Relaxed structures from a DFT study of the I2 stacking fault on (0001) in a random wurtzite Al0.917B0.083N alloy

They can include metastable forms and reference structures, such as a clean host or a free molecule. Learned potentials proposed many of the starting structures, and made any amorphous part.

The alloy (Al66B6N72), relaxed in r2SCAN:
144
Lattice="9.1938 -5.308 0 0 10.6161 0 0 1.7694 14.7992" pbc="T T T"
B 7.67 0.887 0.231
Al 9.152 3.454 0.239
Al 6.166 -1.702 0.285
Al 1.53 0.882 0.284
Al 4.663 0.875 0.281
Al 6.16 3.497 0.3
Al 0.01 3.617 0.323
Al 3.032 3.56 0.325
Al 1.449 6.15 0.281
Al 4.6 6.2 0.26
Al 7.662 6.214 0.267
Al 3.067 8.834 0.278
N 7.683 0.895 1.882
N 4.614 6.2 2.135
N 7.692 6.22 2.14
N 0 8.779 2.142
N 6.185 -1.736 2.156
N 1.531 0.875 2.163
N 4.601 0.904 2.165
N 6.106 3.533 2.176
N 2.895 3.643 2.23
N 0.163 3.654 2.233
N 1.512 6.001 2.216
N 3.071 8.811 2.155
Al 7.717 -0.8 2.725
Al 6.194 1.737 2.709
Al 9.159 1.685 2.731
Al 3.043 1.803 2.747
Al 7.668 4.431 2.738
Al 3.048 7.016 2.741
Al 6.146 7.097 2.724
Al 1.527 9.704 2.73
Al 4.607 -0.891 2.75
Al 0.032 1.821 2.755
B 1.526 4.426 2.774
Al 4.558 4.441 2.756
N 1.536 4.42 4.408
N 9.172 -3.5 4.635
N 4.603 -0.902 4.622
N 7.65 -0.673 4.649
N 6.322 1.657 4.63
N 9.008 1.656 4.648
N 3.099 1.756 4.622
N 4.633 4.421 4.635
N 7.66 4.452 4.619
N 3.055 7.059 4.625
N 6.14 7.118 4.575
N 1.511 9.699 4.612
Al 3.058 3.554 5.146
Al 1.489 6.161 5.14
Al 6.152 -1.754 5.225
Al 9.186 -1.693 5.159
Al 1.522 0.883 5.197
Al 4.665 0.865 5.193
B 7.653 0.869 5.209
Al 6.174 3.482 5.201
Al 9.151 3.497 5.191
Al 4.643 6.221 5.234
Al 7.624 6.229 5.237
Al 3.065 8.841 5.219
N 7.651 0.85 6.859
N 3.065 3.573 7.034
N 1.568 6.188 7.027
N 6.133 -1.97 7.123
N 9.185 -1.743 7.061
N 1.492 0.901 7.073
N 4.613 0.854 7.067
N 6.133 3.495 7.086
N 9.172 3.56 7.063
N 4.771 6.293 7.136
N 7.477 6.29 7.139
N 3.082 8.867 7.105
Al 7.612 -0.897 7.634
Al 3.067 1.778 7.636
Al 9.183 1.753 7.578
Al 4.627 4.451 7.644
Al 9.128 -3.522 7.668
Al 4.656 -0.914 7.705
Al 6.159 1.71 7.656
Al 1.529 4.431 7.665
Al 7.625 4.456 7.665
Al 3.112 7.09 7.668
B 6.123 7.077 7.678
Al 1.526 9.742 7.669
N 6.112 7.08 9.344
N 3.074 1.78 9.53
N 9.189 1.757 9.476
N 1.491 4.42 9.546
N 4.591 4.4 9.529
N 7.649 4.401 9.542
N 9.162 -3.546 9.567
N 4.781 -0.778 9.613
N 7.487 -0.778 9.561
N 6.168 1.58 9.594
N 3.056 7.108 9.566
N 1.561 9.748 9.555
Al 7.601 -2.624 10.089
Al 3.127 0.014 10.147
B 6.152 0.016 10.131
Al 9.124 0.006 10.128
Al 4.638 2.613 10.14
Al 3.049 5.307 10.143
Al 6.118 5.325 10.094
Al 4.631 7.999 10.111
Al 1.524 2.64 10.151
Al 7.683 2.624 10.15
Al 9.187 5.264 10.195
Al 1.487 7.98 10.167
N 6.168 0.038 11.824
N 7.65 -2.684 11.987
N 3.073 -0.003 12.026
N 9.171 -0.004 12.008
N 1.526 2.613 12.045
N 4.654 2.673 12.033
N 7.837 2.749 12.044
N 3.033 5.322 12.022
N 6.119 5.316 11.998
N 4.565 7.967 12.01
N 9.179 5.096 12.12
N 1.333 8.05 12.093
Al 9.182 -1.77 12.618
Al 6.125 -1.73 12.557
Al 1.511 0.815 12.643
Al 4.632 0.878 12.577
Al 7.686 0.953 12.61
Al 3.078 3.536 12.636
Al 6.228 3.546 12.641
B 9.135 3.489 12.637
Al 7.666 6.149 12.624
Al 1.481 6.222 12.618
Al 4.584 6.189 12.625
Al 2.988 8.845 12.628
N 6.138 -1.71 14.449
N 9.03 3.425 14.373
N 9.189 -1.715 14.503
N 4.608 0.876 14.466
N 7.669 1.079 14.523
N 6.311 3.445 14.535
N 3.101 3.542 14.52
N 1.533 6.185 14.465
N 4.609 6.163 14.509
N 7.655 6.203 14.496
N 3.012 8.822 14.507
N 1.508 11.472 14.512

The alloy (Al66B6N72), relaxed in r2SCAN:
144
Lattice="9.1938 -5.308 0 0 10.6161 0 1.5323 -0.8847 14.8007" pbc="T T T"
B 7.666 0.886 0.231
Al 9.154 3.451 0.239
Al 7.662 -4.402 0.264
Al 6.161 -1.702 0.285
Al 9.204 -1.689 0.322
Al 1.535 0.878 0.281
Al 4.66 0.872 0.283
Al 6.157 3.496 0.3
Al 3.035 3.561 0.324
Al 1.448 6.15 0.279
Al 4.598 6.203 0.258
Al 3.064 8.835 0.281
N 7.682 0.894 1.883
N 7.69 -4.396 2.138
N 9.195 3.469 2.141
N 4.615 6.203 2.132
N 6.183 -1.734 2.155
N 9.357 -1.653 2.233
N 1.534 0.872 2.158
N 4.598 0.903 2.17
N 6.103 3.533 2.179
N 2.897 3.643 2.228
N 1.513 6.002 2.215
N 3.069 8.812 2.159
Al 6.146 -3.518 2.723
Al 9.227 -3.489 2.746
Al 7.717 -0.801 2.721
Al 6.194 1.737 2.711
Al 9.16 1.683 2.733
Al 3.039 1.803 2.75
Al 7.669 4.432 2.732
Al 3.05 7.014 2.742
Al 1.524 9.706 2.733
Al 4.606 -0.892 2.754
B 1.531 4.428 2.772
Al 4.557 4.446 2.755
N 1.545 4.423 4.401
N 6.144 -3.492 4.577
N 9.175 -3.502 4.623
N 4.602 -0.905 4.626
N 7.654 -0.672 4.644
N 6.32 1.658 4.638
N 3.09 1.757 4.627
N 4.632 4.434 4.633
N 7.663 4.457 4.614
N 3.061 7.055 4.626
N 1.501 9.703 4.613
N 9.007 1.652 4.652
Al 9.198 -1.693 5.138
Al 3.065 3.558 5.15
Al 1.491 6.161 5.141
Al 7.63 -4.382 5.23
Al 6.159 -1.747 5.226
Al 1.512 0.882 5.213
Al 4.657 0.866 5.188
B 7.656 0.858 5.211
Al 6.171 3.497 5.19
Al 9.144 3.494 5.194
Al 3.052 8.838 5.207
Al 4.655 6.23 5.252
N 7.649 0.83 6.879
N 9.223 -1.744 7.022
N 3.087 3.574 7.039
N 1.571 6.19 7.027
N 7.487 -4.31 7.132
N 6.148 -1.956 7.129
N 3.049 -1.759 7.08
N 1.465 0.896 7.102
N 4.6 0.851 7.06
N 6.127 3.526 7.064
N 9.154 3.55 7.067
N 4.8 6.318 7.17
Al 7.664 -0.945 7.645
Al 6.146 1.74 7.605
Al 9.176 1.74 7.584
Al 3.054 1.773 7.637
B 6.192 -3.496 7.695
Al 9.105 -3.49 7.682
Al 4.616 -0.933 7.665
Al 1.552 4.432 7.656
Al 4.634 4.475 7.667
Al 7.619 4.468 7.663
Al 3.119 7.088 7.663
Al 1.503 9.724 7.683
N 6.296 -3.433 9.424
N 4.605 -0.88 9.545
N 6.143 1.729 9.504
N 9.167 1.721 9.489
N 3.026 1.765 9.531
N 1.543 4.417 9.529
N 7.647 4.426 9.543
N 3.088 7.084 9.546
N 9.017 -3.437 9.59
N 7.69 -1.06 9.583
N 4.591 4.458 9.564
N 1.497 9.715 9.584
Al 4.669 -2.657 10.1
B 7.68 -2.637 10.071
Al 6.166 -0.046 10.147
Al 7.655 2.643 10.127
Al 1.472 2.656 10.141
Al 4.591 2.65 10.12
Al 6.146 5.384 10.109
Al 9.151 -5.273 10.156
Al 3.058 -0.014 10.153
Al 9.21 -0.036 10.153
Al 3.031 5.33 10.189
Al 1.514 7.9 10.176
N 7.673 -2.626 11.793
N 3.062 -0.037 12.048
N 6.184 0.019 12.037
N 9.361 0.091 12.046
N 1.509 2.645 12.019
N 7.653 2.646 12.022
N 4.569 2.67 12.007
N 6.083 5.336 12.013
N 9.197 5.282 12.037
N 4.607 7.951 11.993
N 2.865 5.399 12.107
N 1.51 7.742 12.108
Al 7.653 -4.382 12.561
Al 6.153 -1.78 12.566
Al 9.206 -1.71 12.6
Al 1.532 0.886 12.64
Al 4.613 0.886 12.634
Al 6.117 3.545 12.617
Al 9.2 3.489 12.636
Al 3.016 3.567 12.618
B 1.47 6.139 12.639
Al 4.515 6.199 12.636
Al 3.045 8.772 12.624
Al 7.757 0.882 12.656
N 10.558 0.769 14.374
N 7.668 -4.361 14.452
N 6.135 -1.78 14.461
N 9.197 -1.579 14.519
N 7.841 0.786 14.546
N 1.533 0.939 14.518
N 4.636 0.889 14.52
N 3.067 3.53 14.465
N 6.141 3.513 14.505
N 9.188 3.544 14.507
N 4.542 6.172 14.513
N 3.041 8.814 14.499

The alloy (Al66B6N72), relaxed in r2SCAN:
144
Lattice="9.1938 -5.308 0 0 10.6161 0 -1.5323 -0.8847 14.7988" pbc="T T T"
B 7.669 0.885 0.233
Al 9.152 3.453 0.239
Al 7.666 -4.402 0.265
Al 3.065 -1.781 0.279
Al 6.167 -1.703 0.286
Al 1.531 0.883 0.285
Al 4.663 0.869 0.281
Al 6.162 3.495 0.303
Al 0.01 3.618 0.326
Al 3.03 3.559 0.324
Al 1.445 6.148 0.279
Al 4.599 6.2 0.258
N 7.684 0.892 1.886
N 7.691 -4.397 2.137
N 4.614 6.201 2.133
N -0.001 8.777 2.141
N 3.069 -1.804 2.154
N 6.185 -1.736 2.156
N 1.531 0.875 2.164
N 4.6 0.902 2.165
N 6.106 3.532 2.181
N 2.893 3.642 2.228
N 0.162 3.653 2.238
N 1.511 5.998 2.211
Al 6.147 -3.521 2.722
Al 1.523 -0.913 2.728
Al 4.605 -0.892 2.749
Al 7.716 -0.801 2.727
Al 6.192 1.735 2.712
Al 3.044 1.802 2.749
Al 7.669 4.434 2.738
Al -0.033 6.991 2.734
Al 3.045 7.014 2.735
Al 0.028 1.818 2.755
B 1.53 4.43 2.774
Al 4.555 4.441 2.752
N 1.543 4.426 4.407
N 6.139 -3.498 4.575
N 1.5 -0.918 4.607
N 4.598 -0.908 4.619
N 6.317 1.657 4.639
N -0.029 1.803 4.635
N 3.1 1.754 4.627
N 4.626 4.425 4.63
N 7.659 4.46 4.619
N 3.051 7.056 4.616
N 7.651 -0.673 4.652
N -0.183 6.964 4.654
Al 0.004 3.614 5.14
Al 3.053 -1.781 5.204
Al 6.147 -1.753 5.221
Al 1.518 0.88 5.193
Al 4.661 0.853 5.202
B 7.659 0.873 5.213
Al 6.169 3.494 5.188
Al 3.058 3.553 5.153
Al 1.494 6.164 5.158
Al 4.638 6.224 5.226
Al -0.052 8.807 5.197
Al 7.615 -4.384 5.256
N 7.659 0.856 6.859
N 0.029 3.566 7.025
N 3.071 3.568 7.045
N 6.131 -1.966 7.121
N 3.052 -1.761 7.077
N 4.611 0.818 7.087
N 1.486 0.896 7.065
N 6.126 3.52 7.062
N 1.588 6.204 7.059
N 4.772 6.302 7.127
N -0.04 8.873 7.071
N 7.458 -4.311 7.179
Al 7.654 -0.912 7.589
Al 6.15 1.738 7.61
Al 3.063 1.761 7.634
Al 4.626 4.462 7.645
Al -0.007 7.069 7.595
B 6.075 -3.506 7.691
Al 4.62 -0.978 7.707
Al 1.513 -0.876 7.661
Al -0.063 1.799 7.652
Al 1.543 4.441 7.681
Al 7.61 4.46 7.69
Al 3.15 7.107 7.693
N 5.965 -3.446 9.419
N 1.533 -0.874 9.548
N 7.668 -0.87 9.477
N 3.067 1.743 9.527
N 6.133 1.731 9.506
N -0.038 1.778 9.537
N 4.583 4.423 9.532
N 0.022 7.083 9.501
N 4.62 -1.073 9.62
N 7.635 4.415 9.582
N 1.531 4.463 9.576
N 3.243 7.183 9.604
B 4.614 -2.641 10.087
Al 7.578 -2.645 10.076
Al 4.6 2.643 10.127
Al 1.521 2.654 10.138
Al 6.09 5.366 10.107
Al 1.582 7.97 10.133
Al -0.01 0 10.158
Al 3.098 -0.041 10.154
Al 6.151 -0.033 10.152
Al 7.66 2.606 10.176
Al -0.041 5.335 10.168
Al 3.09 5.357 10.163
N 4.65 -2.635 11.801
N 7.635 -2.658 11.974
N 0 -0.034 12.05
N 3.124 0.014 12.043
N 6.305 0.094 12.043
N 4.594 2.645 12.022
N 1.506 2.667 12.019
N 3.024 5.32 12.048
N 6.135 5.293 12.003
N 1.537 7.953 12.015
N 7.65 2.441 12.106
N -0.199 5.401 12.092
Al 7.66 -4.412 12.621
Al 3.105 -1.789 12.563
Al 6.157 -1.707 12.598
B 7.604 0.835 12.633
Al 1.55 0.882 12.64
Al 3.056 3.531 12.633
Al 6.141 3.498 12.622
Al -0.054 3.565 12.603
Al 1.449 6.194 12.642
Al 4.6 6.228 12.566
Al -0.02 8.781 12.637
Al 4.7 0.881 12.656
N 7.496 0.771 14.371
N 4.607 -4.364 14.455
N 7.661 -4.364 14.506
N 3.077 -1.785 14.457
N 6.138 -1.579 14.517
N 4.781 0.785 14.545
N 1.571 0.887 14.523
N -0.002 3.529 14.455
N 3.077 3.505 14.516
N 6.125 3.548 14.496
N 1.475 6.169 14.516
N -0.025 8.819 14.507

The alloy (Al66B6N72), relaxed in r2SCAN:
144
Lattice="9.1938 -5.308 0 0 10.6161 0 1.5323 0.8847 14.7984" pbc="T T T"
B 7.672 0.884 0.247
Al 6.16 -1.711 0.276
Al 9.221 -1.683 0.336
Al 1.525 0.882 0.302
Al 4.651 0.86 0.287
Al 6.157 3.488 0.306
Al 9.145 3.455 0.257
Al 3.034 3.556 0.323
Al 1.46 6.161 0.273
Al 4.595 6.19 0.268
Al 7.659 6.21 0.266
Al 3.052 8.828 0.279
N 7.681 0.901 1.895
N 4.609 6.198 2.14
N 7.69 6.22 2.139
N 6.18 -1.74 2.152
N 9.364 -1.652 2.242
N 1.53 0.876 2.178
N 4.595 0.899 2.169
N 6.103 3.534 2.186
N 9.19 3.475 2.153
N 2.895 3.641 2.23
N 1.516 6.004 2.212
N 3.062 8.805 2.155
Al 4.601 -0.896 2.747
Al 7.715 -0.8 2.717
Al 6.19 1.736 2.716
Al 9.16 1.686 2.736
Al 7.666 4.436 2.745
Al 3.047 7.013 2.749
Al 6.144 7.094 2.724
Al 1.522 9.703 2.738
Al 9.222 -3.486 2.761
Al 3.043 1.804 2.757
B 1.531 4.425 2.777
Al 4.553 4.442 2.762
N 1.542 4.424 4.41
N 9.17 -3.497 4.642
N 4.597 -0.905 4.615
N 7.649 -0.671 4.642
N 6.315 1.658 4.643
N 3.101 1.76 4.635
N 4.629 4.43 4.641
N 7.663 4.463 4.625
N 3.055 7.056 4.631
N 6.142 7.116 4.578
N 1.504 9.7 4.616
N 9.004 1.657 4.654
Al 1.485 6.162 5.145
Al 6.15 -1.75 5.209
Al 9.189 -1.685 5.153
Al 1.521 0.883 5.201
Al 4.661 0.855 5.205
B 7.651 0.863 5.213
Al 6.173 3.495 5.192
Al 9.145 3.497 5.201
Al 3.06 3.559 5.162
Al 4.647 6.228 5.25
Al 3.058 8.839 5.211
Al 7.623 6.236 5.258
N 7.643 0.837 6.871
N 9.201 -1.729 7.048
N 1.558 6.192 7.029
N 6.131 -1.965 7.095
N 4.612 0.822 7.087
N 1.495 0.898 7.075
N 6.14 3.526 7.065
N 3.077 3.579 7.057
N 9.164 3.557 7.076
N 3.064 8.855 7.085
N 4.78 6.315 7.162
N 7.483 6.315 7.174
Al 7.612 -0.935 7.639
Al 6.149 1.744 7.616
Al 9.166 1.744 7.588
Al 3.073 1.769 7.638
Al 9.147 -3.496 7.66
Al 4.638 -0.975 7.71
Al 1.535 4.443 7.681
Al 4.647 4.469 7.654
Al 7.628 4.469 7.685
Al 3.103 7.087 7.658
B 6.135 7.159 7.705
Al 1.525 9.734 7.667
N 6.131 7.276 9.401
N 9.201 -3.506 9.533
N 9.147 1.728 9.484
N 3.089 1.757 9.517
N 6.134 1.754 9.503
N 4.63 4.443 9.529
N 3.052 7.069 9.527
N 1.56 9.73 9.544
N 4.737 -1.014 9.614
N 7.471 -0.977 9.555
N 1.505 4.446 9.562
N 7.68 4.442 9.563
B 6.104 -1.779 10.072
Al 9.134 -1.745 10.137
Al 4.62 0.831 10.11
Al 7.62 0.832 10.124
Al 1.535 0.901 10.121
Al 3.079 3.549 10.113
Al 6.151 3.522 10.134
Al 9.222 3.506 10.14
Al 1.513 6.233 10.148
Al 4.643 6.251 10.057
Al 7.633 6.259 10.07
Al 3.065 8.807 10.183
N 6.092 -1.81 11.768
N 9.197 -1.697 12.029
N 4.559 0.845 12.001
N 1.523 0.91 12.009
N 7.656 0.863 11.999
N 6.189 3.496 12.034
N 3.075 3.568 11.997
N 4.629 6.187 11.954
N 7.673 6.182 11.972
N 9.365 3.427 12.062
N 1.529 6.397 12.059
N 2.871 8.733 12.104
Al 7.642 -2.637 12.541
Al 6.114 -0.05 12.539
Al 3.007 -0.047 12.625
Al 4.606 2.639 12.617
Al 7.754 2.607 12.648
Al 1.534 2.692 12.615
Al 6.145 5.288 12.602
Al 9.215 5.271 12.595
Al 3.065 5.367 12.578
B 1.488 7.928 12.612
Al 4.549 7.943 12.561
Al 9.221 0.094 12.657
N 7.653 -2.613 14.443
N 6.121 -0.026 14.445
N 10.572 2.552 14.381
N 3.076 5.311 14.441
N 7.834 2.545 14.549
N 4.625 2.648 14.513
N 1.53 2.715 14.51
N 6.142 5.272 14.5
N 9.182 5.309 14.481
N 4.565 7.943 14.463
N 3.028 10.593 14.505
N 9.215 0.196 14.559

The alloy (Al66B6N72), relaxed in r2SCAN:
144
Lattice="9.1938 -5.308 0 0 10.6161 0 -1.5323 0.8847 14.7998" pbc="T T T"
B 7.673 0.883 0.227
Al 7.671 -4.407 0.262
Al 6.161 -1.705 0.279
Al 1.519 0.891 0.279
Al 4.649 0.88 0.307
Al 6.163 3.493 0.303
Al 9.149 3.451 0.254
Al 0.019 3.617 0.323
Al 3.039 3.568 0.326
Al 1.451 6.154 0.298
Al 4.606 6.204 0.266
Al 3.044 8.838 0.294
N 7.682 0.893 1.884
N 7.697 -4.395 2.136
N 4.615 6.204 2.138
N 6.181 -1.737 2.155
N 1.526 0.879 2.161
N 4.594 0.91 2.183
N 6.107 3.536 2.182
N 2.897 3.646 2.232
N 0.168 3.651 2.235
N 1.513 6.001 2.228
N -0.003 8.78 2.151
N 3.058 8.811 2.167
Al 6.149 -3.52 2.723
Al 4.601 -0.891 2.748
Al 7.717 -0.802 2.716
Al 6.194 1.737 2.714
Al 7.669 4.437 2.742
Al -0.037 6.991 2.738
Al 1.519 9.709 2.739
Al 0.03 1.822 2.762
Al 3.037 1.808 2.756
B 1.531 4.426 2.779
Al 4.557 4.446 2.759
Al 3.049 7.016 2.751
N 1.542 4.42 4.413
N 6.143 -3.499 4.577
N 4.598 -0.905 4.62
N 7.652 -0.67 4.64
N 6.318 1.659 4.639
N -0.021 1.809 4.643
N 3.096 1.758 4.634
N 4.63 4.431 4.637
N 7.664 4.463 4.622
N 3.057 7.057 4.636
N 1.502 9.701 4.617
N -0.189 6.965 4.654
Al 1.486 6.16 5.145
Al 6.155 -1.748 5.207
Al 1.521 0.88 5.208
Al 4.661 0.858 5.199
B 7.653 0.864 5.212
Al 6.172 3.496 5.188
Al -0.005 3.622 5.153
Al 3.064 3.556 5.161
Al -0.05 8.804 5.201
Al 3.056 8.841 5.216
Al 7.624 -4.379 5.254
Al 4.65 6.226 5.252
N 7.645 0.838 6.869
N 0.006 3.576 7.047
N 1.56 6.185 7.032
N 6.14 -1.962 7.093
N 3.061 -1.758 7.097
N 4.615 0.826 7.08
N 1.494 0.887 7.083
N 6.136 3.526 7.057
N 3.087 3.569 7.056
N -0.038 8.861 7.076
N 7.481 -4.298 7.167
N 4.784 6.311 7.166
Al 7.617 -0.924 7.644
Al 6.151 1.747 7.612
Al 3.074 1.76 7.644
Al -0.027 7.049 7.59
B 6.138 -3.451 7.704
Al 4.648 -0.968 7.694
Al -0.049 1.807 7.655
Al 1.544 4.426 7.669
Al 4.65 4.463 7.669
Al 7.617 4.474 7.673
Al 3.107 7.083 7.654
Al 1.509 9.723 7.685
N 6.133 -3.325 9.408
N 3.084 1.729 9.526
N 0.002 1.789 9.523
N 6.137 1.762 9.496
N 1.524 4.402 9.539
N 7.649 4.459 9.541
N -0.036 7.027 9.488
N 3.061 7.064 9.521
N 4.764 -0.997 9.588
N 7.485 -0.945 9.572
N 4.636 4.431 9.554
N 1.519 9.697 9.573
Al 7.622 -4.347 10.067
B 6.125 -1.739 10.071
Al 4.634 0.831 10.111
Al 1.517 0.877 10.126
Al -0.052 3.547 10.119
Al 3.091 3.518 10.134
Al 1.53 6.183 10.11
Al 4.647 6.249 10.064
Al 3.096 8.823 10.131
Al 7.622 0.876 10.156
Al 6.166 3.512 10.156
Al -0.058 8.803 10.158
N 6.139 -1.735 11.787
N 7.64 -4.4 11.968
N 1.487 0.865 12.017
N 4.586 0.86 11.995
N 3.127 3.507 12.033
N -0.001 3.58 11.996
N 1.546 6.187 11.993
N 4.637 6.182 11.968
N 3.015 8.831 12.012
N 7.653 1.072 12.057
N 6.3 3.421 12.071
N -0.206 8.723 12.096
Al 4.616 -2.635 12.536
Al 7.642 -2.618 12.548
Al 3.041 -0.008 12.61
Al 6.15 0.05 12.594
Al 4.688 2.603 12.65
B 7.61 2.611 12.613
Al 1.536 2.66 12.618
Al 3.092 5.301 12.599
Al 6.162 5.265 12.596
Al -0.013 5.363 12.603
Al 1.457 7.941 12.627
Al -0.069 10.573 12.604
N 4.62 -2.605 14.439
N 7.504 2.542 14.38
N 7.648 -2.588 14.46
N 3.051 0 14.497
N 6.148 0.175 14.522
N 4.77 2.548 14.548
N 1.56 2.664 14.515
N 0.008 5.311 14.458
N 3.086 5.285 14.499
N 6.126 5.307 14.481
N 1.482 7.943 14.513
N -0.042 10.596 14.491

The alloy (Al66B6N72), relaxed in r2SCAN:
144
Lattice="9.1938 -5.308 0 0 10.6161 0 0 -1.7694 14.7962" pbc="T T T"
B 7.668 0.881 0.216
Al 7.667 -4.415 0.281
Al 3.065 -1.777 0.278
Al 6.161 -1.707 0.275
Al 1.525 0.887 0.298
Al 4.653 0.875 0.289
Al 6.161 3.477 0.295
Al 9.156 3.451 0.263
Al 0.01 3.624 0.32
Al 3.028 3.561 0.331
Al 1.453 6.157 0.291
Al 4.596 6.189 0.284
N 7.678 0.898 1.88
N 7.695 -4.401 2.149
N 3.068 -1.804 2.156
N 6.181 -1.737 2.152
N 1.531 0.876 2.175
N 4.597 0.906 2.17
N 6.106 3.527 2.178
N 2.893 3.642 2.236
N 0.162 3.655 2.233
N 1.512 6.002 2.223
N 4.609 6.196 2.151
N 0.002 8.779 2.158
Al 6.146 -3.522 2.723
Al 1.526 -0.911 2.742
Al 4.604 -0.891 2.749
Al 7.714 -0.798 2.716
Al 6.193 1.734 2.717
Al 9.155 1.683 2.736
Al 7.668 4.431 2.747
Al 3.047 7.016 2.749
Al 0.03 1.823 2.761
Al 3.043 1.805 2.757
B 1.529 4.427 2.777
Al 4.557 4.438 2.763
N 1.54 4.422 4.409
N 6.141 -3.499 4.577
N 9.172 -3.498 4.64
N 1.505 -0.915 4.623
N 4.598 -0.903 4.62
N 7.65 -0.669 4.64
N 6.318 1.659 4.641
N 3.102 1.757 4.635
N 4.63 4.429 4.643
N 7.662 4.462 4.629
N 3.053 7.058 4.631
N 9.003 1.657 4.654
Al 1.484 6.161 5.143
Al 3.06 -1.779 5.217
Al 6.153 -1.749 5.207
Al 9.188 -1.686 5.15
Al 1.521 0.886 5.205
Al 4.665 0.858 5.206
B 7.653 0.865 5.213
Al 6.173 3.493 5.196
Al 9.144 3.496 5.203
Al 3.061 3.557 5.159
Al 7.624 -4.376 5.254
Al 4.644 6.23 5.25
N 7.647 0.837 6.871
N 0.005 3.576 7.04
N 1.555 6.187 7.028
N 6.135 -1.965 7.09
N 3.066 -1.765 7.096
N 4.623 0.827 7.088
N 1.496 0.903 7.082
N 6.137 3.522 7.069
N 3.079 3.571 7.052
N 9.158 3.559 7.08
N 7.482 -4.292 7.17
N 4.773 6.318 7.166
Al 7.616 -0.933 7.635
Al 6.162 1.741 7.631
Al 9.168 1.743 7.593
Al 3.083 1.764 7.643
Al 4.641 4.47 7.65
B 6.129 -3.454 7.703
Al 9.145 -3.491 7.67
Al 4.649 -0.97 7.697
Al 1.523 -0.88 7.663
Al 1.535 4.432 7.668
Al 7.617 4.484 7.673
Al 3.089 7.08 7.675
N 6.115 -3.335 9.406
N 7.481 -0.976 9.548
N 1.555 -0.885 9.535
N 3.115 1.738 9.526
N 6.173 1.75 9.53
N 9.153 1.734 9.49
N 1.507 4.41 9.537
N 4.617 4.443 9.521
N 7.651 4.479 9.542
N 4.764 -1.005 9.589
N 0.007 1.813 9.552
N 3.013 7.054 9.559
Al 7.62 -4.329 10.082
Al 3.095 -1.787 10.132
B 6.118 -1.774 10.064
Al 4.659 0.823 10.126
Al 1.543 0.897 10.117
Al 3.082 3.533 10.11
Al 6.142 3.535 10.12
Al 9.183 3.54 10.101
Al 4.616 6.244 10.066
Al 9.133 -1.728 10.153
Al 7.663 0.814 10.159
Al 1.471 6.163 10.172
N 6.13 -1.8 11.759
N 7.65 -4.357 11.995
N 3.03 -1.792 12.014
N 4.656 0.843 12.026
N 1.533 0.919 12.001
N 3.082 3.526 11.992
N 6.153 3.508 12.008
N 9.184 3.55 11.994
N 4.564 6.179 11.97
N 9.184 -1.564 12.057
N 7.834 0.768 12.065
N 1.333 6.082 12.104
Al 4.607 -2.655 12.536
Al 9.183 -5.276 12.595
Al 7.662 -2.56 12.585
Al 6.216 -0.076 12.581
Al 3.068 -0.001 12.62
B 9.145 -0.038 12.619
Al 4.61 2.627 12.617
Al 7.696 2.601 12.612
Al 1.513 2.711 12.594
Al 3.003 5.29 12.609
Al 6.124 5.314 12.588
Al 1.481 7.919 12.622
N 4.606 -2.65 14.442
N 9.04 -0.105 14.374
N 9.186 -5.251 14.495
N 7.665 -2.454 14.509
N 6.301 -0.122 14.5
N 3.09 0.005 14.515
N 4.609 2.617 14.51
N 7.661 2.647 14.492
N 1.534 2.657 14.452
N 3.022 5.287 14.5
N 6.134 5.341 14.477
N 1.502 7.942 14.503
